Relaxed structures from a DFT study of cyclo[CCCCHCHCH] adsorbed on Si-terminated tetragonal WSi2(112)

They can include metastable forms and reference structures, such as a clean host or a free molecule. Learned potentials proposed many of the starting structures, and made any amorphous part.

A slab (C6H3Si60W24), relaxed in rev-vdW-DF2 with the first 48 atoms held:
93
Lattice="12.8777 0 0 -3.2607 9.6582 0 0 0 27.5" pbc="T T F"
Si 3.079 3.092 6
Si 9.518 3.092 6
Si -0.154 6.311 6
Si 6.285 6.311 6
Si 3.051 9.531 6
Si 9.49 9.531 6
Si 5.51 2.3 6.67
Si 11.949 2.3 6.67
Si 2.276 5.519 6.67
Si 8.715 5.519 6.67
Si -0.957 8.739 6.67
Si 5.482 8.739 6.67
W 1.479 1.485 7.322
W 7.918 1.485 7.322
W 4.685 4.705 7.322
W 11.124 4.705 7.322
W 1.451 7.924 7.322
W 7.89 7.924 7.322
Si 3.887 0.671 7.973
Si 10.326 0.671 7.973
Si 0.654 3.89 7.973
Si 7.093 3.89 7.973
Si 3.86 7.109 7.973
Si 10.299 7.109 7.973
Si 3.085 3.098 8.643
Si 9.524 3.098 8.643
Si -0.148 6.317 8.643
Si 6.29 6.317 8.643
Si 3.057 9.537 8.643
Si 9.496 9.537 8.643
W 5.493 2.283 9.294
W 11.932 2.283 9.294
W 2.26 5.503 9.294
W 8.699 5.503 9.294
W -0.973 8.722 9.294
W 5.465 8.722 9.294
Si 1.462 1.468 9.946
Si 7.901 1.468 9.946
Si 4.668 4.688 9.946
Si 11.107 4.688 9.946
Si 1.435 7.907 9.946
Si 7.874 7.907 9.946
Si 3.893 0.676 10.616
Si 10.332 0.676 10.616
Si 0.66 3.896 10.616
Si 7.099 3.896 10.616
Si 3.866 7.115 10.616
Si 10.304 7.115 10.616
W 3.078 3.099 11.291
W 9.507 3.083 11.269
W -0.143 6.323 11.306
W 6.283 6.302 11.266
W 3.052 9.531 11.264
W 9.492 9.535 11.297
Si 5.504 2.298 11.873
Si 11.938 2.286 11.875
Si 2.258 5.528 11.908
Si 8.699 5.51 11.876
Si -0.951 8.723 11.911
Si 5.484 8.73 11.877
Si 1.468 7.946 12.644
Si 1.459 1.482 12.737
Si 7.894 1.455 12.747
Si 4.675 4.685 12.746
Si 11.058 4.653 12.704
Si 7.862 7.898 12.784
W 3.899 0.71 13.169
W 10.355 0.694 13.191
W 0.666 3.918 13.171
W 7.115 3.915 13.188
W 3.893 7.125 13.161
W 10.329 7.116 13.165
Si 3.058 3.069 13.913
Si 9.488 3.082 13.896
Si -0.333 6.133 13.947
Si 6.259 6.301 13.88
Si 2.994 9.47 13.887
Si 9.469 9.521 13.914
Si 5.593 2.268 14.354
Si 11.928 2.428 14.365
Si 8.74 5.601 14.38
Si 5.445 8.833 14.37
Si 2.433 5.432 14.497
Si -1.053 8.893 14.499
C 0.467 6.939 15.448
C 1.649 6.372 15.97
C -0.11 8.114 15.971
C 2.166 6.912 17.152
C 0.425 8.635 17.154
H 3.082 6.514 17.597
H 0.018 9.546 17.601
C 1.519 7.999 17.758
H 1.91 8.392 18.7

A slab (C6H3Si60W24), relaxed in rev-vdW-DF2 with the first 48 atoms held:
93
Lattice="12.8777 0 0 -3.2607 9.6582 0 0 0 27.5" pbc="T T F"
Si 3.079 3.092 6
Si 9.518 3.092 6
Si -0.154 6.311 6
Si 6.285 6.311 6
Si 3.051 9.531 6
Si 9.49 9.531 6
Si 5.51 2.3 6.67
Si 11.949 2.3 6.67
Si 2.276 5.519 6.67
Si 8.715 5.519 6.67
Si -0.957 8.739 6.67
Si 5.482 8.739 6.67
W 1.479 1.485 7.322
W 7.918 1.485 7.322
W 4.685 4.705 7.322
W 11.124 4.705 7.322
W 1.451 7.924 7.322
W 7.89 7.924 7.322
Si 3.887 0.671 7.973
Si 10.326 0.671 7.973
Si 0.654 3.89 7.973
Si 7.093 3.89 7.973
Si 3.86 7.109 7.973
Si 10.299 7.109 7.973
Si 3.085 3.098 8.643
Si 9.524 3.098 8.643
Si -0.148 6.317 8.643
Si 6.29 6.317 8.643
Si 3.057 9.537 8.643
Si 9.496 9.537 8.643
W 5.493 2.283 9.294
W 11.932 2.283 9.294
W 2.26 5.503 9.294
W 8.699 5.503 9.294
W -0.973 8.722 9.294
W 5.465 8.722 9.294
Si 1.462 1.468 9.946
Si 7.901 1.468 9.946
Si 4.668 4.688 9.946
Si 11.107 4.688 9.946
Si 1.435 7.907 9.946
Si 7.874 7.907 9.946
Si 3.893 0.676 10.616
Si 10.332 0.676 10.616
Si 0.66 3.896 10.616
Si 7.099 3.896 10.616
Si 3.866 7.115 10.616
Si 10.304 7.115 10.616
W 3.078 3.086 11.257
W 9.52 3.086 11.269
W -0.158 6.318 11.277
W 6.28 6.307 11.274
W 3.055 9.529 11.258
W 9.488 9.524 11.279
Si 5.498 2.288 11.918
Si 11.95 2.297 11.878
Si 2.266 5.529 11.875
Si 8.708 5.512 11.88
Si -0.959 8.746 11.888
Si 5.473 8.734 11.874
Si 7.925 1.481 12.719
Si 4.683 4.665 12.742
Si 1.474 1.44 12.805
Si 11.104 4.665 12.771
Si 1.426 7.896 12.803
Si 7.873 7.882 12.757
W 3.918 0.695 13.209
W 10.354 0.7 13.181
W 0.684 3.926 13.177
W 7.124 3.909 13.201
W 3.889 7.141 13.186
W 10.311 7.133 13.185
Si 3.065 9.505 13.833
Si 3.111 3.031 13.852
Si 9.523 3.038 13.893
Si 6.279 6.237 13.896
Si -0.155 6.253 13.883
Si 9.5 9.476 13.897
Si -0.711 2.204 14.374
Si 2.546 5.371 14.367
Si 8.892 5.438 14.358
Si 5.727 8.613 14.366
Si -0.765 8.547 14.508
Si 5.811 2.139 14.585
C 4.008 0.515 15.409
C 4.904 1.37 16.1
C -0.104 9.287 16.089
C 4.883 1.362 17.492
C -0.1 9.268 17.494
H 5.538 2.02 18.07
H -0.747 8.59 18.055
C 4.011 0.485 18.175
H 4.014 0.483 19.266
